Relaxed structures: Rb3HI2

In Rb3HI2, every Rb atom was replaced by Na, K or Cs. Each began in the structure of Rb3HI2, and the atoms and the lattice relaxed within its symmetry.

Rb3HI2 (P4/mmm), unstable to distortion according to a learned potential, relaxed in PBE+D3(BJ) (VASP):
{"group": "P4/mmm", "cell": {"a": 4.98, "c": 11.44}, "sites": [["H", "1d", 0.5, 0.5, 0.5], ["I", "2g", 0, 0, 0.1902], ["Rb", "1b", 0, 0, 0.5], ["Rb", "2h", 0.5, 0.5, 0.2378]]}

K3HI2 (P4/mmm), held on the lattice of Rb3HI2, relaxed in PBE+D3(BJ) (VASP):
{"group": "P4/mmm", "cell": {"a": 4.981, "c": 11.439}, "sites": [["H", "1d", 0.5, 0.5, 0.5], ["I", "2g", 0, 0, 0.2061], ["K", "1b", 0, 0, 0.5], ["K", "2h", 0.5, 0.5, 0.2539]]}
